Relaxed crystal structures

Fe8RuSe15 (R3), relaxed in r2SCAN:
{"group": "R3", "cell": {"a": 8.176, "c": 19.934}, "sites": [["Fe", "3a", 0, 0, 0], ["Fe", "3a", 0, 0, 0.499], ["Fe", "9b", 0.0041, 0.5025, 0.4989], ["Fe", "9b", 0.0076, 0.5053, 0.9982], ["Ru", "3a", 0, 0, 0.3089], ["Se", "3a", 0, 0, 0.1901], ["Se", "3a", 0, 0, 0.6874], ["Se", "3a", 0, 0, 0.8097], ["Se", "9b", 0.0018, 0.252, 0.9366], ["Se", "9b", 0.0028, 0.7521, 0.0621], ["Se", "9b", 0.0055, 0.7526, 0.5618], ["Se", "9b", 0.0879, 0.417, 0.1025]]}

Fe7PdSe16 (R-3), relaxed in r2SCAN:
{"group": "R-3", "cell": {"a": 8.252, "c": 20.143}, "sites": [["Fe", "3a", 0, 0, 0], ["Fe", "9d", 0.5, 0, 0.5], ["Fe", "9e", 0.5, 0, 0], ["Pd", "3b", 0, 0, 0.5], ["Se", "6c", 0, 0, 0.1885], ["Se", "6c", 0, 0, 0.3123], ["Se", "18f", 0.001, 0.2641, 0.5656], ["Se", "18f", 0.0045, 0.2523, 0.0633]]}

Fe7PtSe16 (R-3), relaxed in r2SCAN:
{"group": "R-3", "cell": {"a": 8.235, "c": 20.093}, "sites": [["Fe", "3a", 0, 0, 0], ["Fe", "9d", 0.5, 0, 0.5], ["Fe", "9e", 0.5, 0, 0], ["Pt", "3b", 0, 0, 0.5], ["Se", "6c", 0, 0, 0.1876], ["Se", "6c", 0, 0, 0.3126], ["Se", "18f", 0.0002, 0.2503, 0.0628], ["Se", "18f", 0.0005, 0.7379, 0.4348]]}

Fe8HfSe15 (P1), relaxed in r2SCAN:
{"group": "P1", "cell": {"a": 10.175, "b": 8.651, "c": 8.834, "alpha": 52.14, "beta": 84.2, "gamma": 65.33}, "sites": [["Fe", "1a", 0, 0, 0], ["Fe", "1a", 0.5785, 0.0478, 0.0724], ["Fe", "1a", -0.0988, 0.5724, 0.544], ["Fe", "1a", -0.0139, 0.5035, 0.0884], ["Fe", "1a", 0.5768, -0.0426, 0.6025], ["Fe", "1a", -0.1395, 0.0681, 0.4296], ["Fe", "1a", 0.3894, 0.5147, 0.0106], ["Fe", "1a", 0.5274, 0.512, 0.5311], ["Hf", "1a", 0.2995, 0.1548, 0.8471], ["Se", "1a", 0.368, 0.4551, 0.7852], ["Se", "1a", 0.1548, 0.6351, 0.0744], ["Se", "1a", 0.4108, 0.3125, 0.521], ["Se", "1a", 0.7531, 0.1213, 0.8553], ["Se", "1a", 0.8156, 0.8608, 0.7571], ["Se", "1a", 1.0017, 0.824, 0.3561], ["Se", "1a", 0.6019, 0.1692, 0.25], ["Se", "1a", 0.6876, 0.4297, 0.3374], ["Se", "1a", 0.8019, 0.6558, 0.2336], ["Se", "1a", 0.6696, 0.621, 0.6372], ["Se", "1a", 1.035, 0.3222, 0.9115], ["Se", "1a", 0.0852, 0.1291, 0.4161], ["Se", "1a", 0.3964, 0.9099, 0.2198], ["Se", "1a", 0.4541, 0.8019, 0.8741], ["Se", "1a", 0.0685, 0.2017, 0.6522]]}

FeSe2 (P1), relaxed in r2SCAN:
{"group": "P1", "cell": {"a": 11.13, "b": 8.681, "c": 8.286, "alpha": 50.96, "beta": 77.06, "gamma": 66.22}, "sites": [["Fe", "1a", 0, 0, 0], ["Fe", "1a", 0.4387, 0.2318, -0.0733], ["Fe", "1a", -0.2003, 0.6196, 0.5111], ["Fe", "1a", -0.0581, 0.4947, 0.0795], ["Fe", "1a", 0.4875, 0.0801, 0.4706], ["Fe", "1a", -0.2122, 0.2342, 0.2581], ["Fe", "1a", 0.3149, 0.5625, 0.0131], ["Fe", "1a", 0.4533, 0.5685, 0.4669], ["Se", "1a", 0.208, 0.0915, 0.9003], ["Se", "1a", 0.2801, 0.5643, 0.7117], ["Se", "1a", 0.0803, 0.6877, -0.0001], ["Se", "1a", 0.3393, 0.4371, 0.3697], ["Se", "1a", 0.6283, 0.2243, 0.7265], ["Se", "1a", 0.6871, 1.0143, 0.6101], ["Se", "1a", 0.9058, 0.8717, 0.3341], ["Se", "1a", 0.5379, 0.283, 0.105], ["Se", "1a", 0.6163, 0.5783, 0.1769], ["Se", "1a", 0.7675, 0.7133, 0.162], ["Se", "1a", 0.5687, 0.7296, 0.5443], ["Se", "1a", 0.8774, 0.4029, 0.898], ["Se", "1a", -0.0006, 0.1509, 0.413], ["Se", "1a", 0.3351, 0.9759, 0.1803], ["Se", "1a", 0.3488, 0.9021, 0.7706], ["Se", "1a", -0.0439, 0.2692, 0.6222]]}

Fe7RhSe16 (R-3), relaxed in r2SCAN:
{"group": "R-3", "cell": {"a": 8.206, "c": 20.021}, "sites": [["Fe", "3a", 0, 0, 0], ["Fe", "9d", 0.5, 0, 0.5], ["Fe", "9e", 0.5, 0, 0], ["Rh", "3b", 0, 0, 0.5], ["Se", "6c", 0, 0, 0.1878], ["Se", "6c", 0, 0, 0.3125], ["Se", "18f", 0.0004, 0.2504, 0.0626], ["Se", "18f", 0.001, 0.2585, 0.5643]]}

Fe8AuSe15 (P1), relaxed in r2SCAN:
{"group": "P1", "cell": {"a": 8.737, "b": 8.72, "c": 8.778, "alpha": 59.4, "beta": 89.84, "gamma": 60.23}, "sites": [["Fe", "1a", 0, 0, 0], ["Fe", "1a", 0.5108, -0.0121, 0.005], ["Fe", "1a", -0.0077, 0.4998, 0.4966], ["Fe", "1a", -0.0047, 0.5003, 0.0031], ["Fe", "1a", 0.4996, -0.0004, 0.5006], ["Fe", "1a", 0.006, -0.0075, 0.5029], ["Fe", "1a", 0.4956, 0.5031, -0.0075], ["Fe", "1a", 0.4957, 0.5024, 0.5047], ["Au", "1a", 0.1909, 0.3816, 0.8077], ["Se", "1a", 0.3116, 0.6206, 0.6904], ["Se", "1a", 0.19, 0.6136, 0.0828], ["Se", "1a", 0.3017, 0.388, 0.4234], ["Se", "1a", 0.6956, 0.1078, 0.8103], ["Se", "1a", 0.8116, 0.8769, 0.6989], ["Se", "1a", 0.9179, 0.8853, 0.3094], ["Se", "1a", 0.5771, 0.1156, 0.1958], ["Se", "1a", 0.6933, 0.3804, 0.3092], ["Se", "1a", 0.8023, 0.6087, 0.1947], ["Se", "1a", 0.6967, 0.6111, 0.5795], ["Se", "1a", 0.8088, 0.3848, 0.9198], ["Se", "1a", 0.1915, 0.121, 0.2991], ["Se", "1a", 0.3045, 0.8943, 0.1866], ["Se", "1a", 0.4215, 0.8867, 0.8037], ["Se", "1a", 0.0813, 0.1114, 0.6921]]}
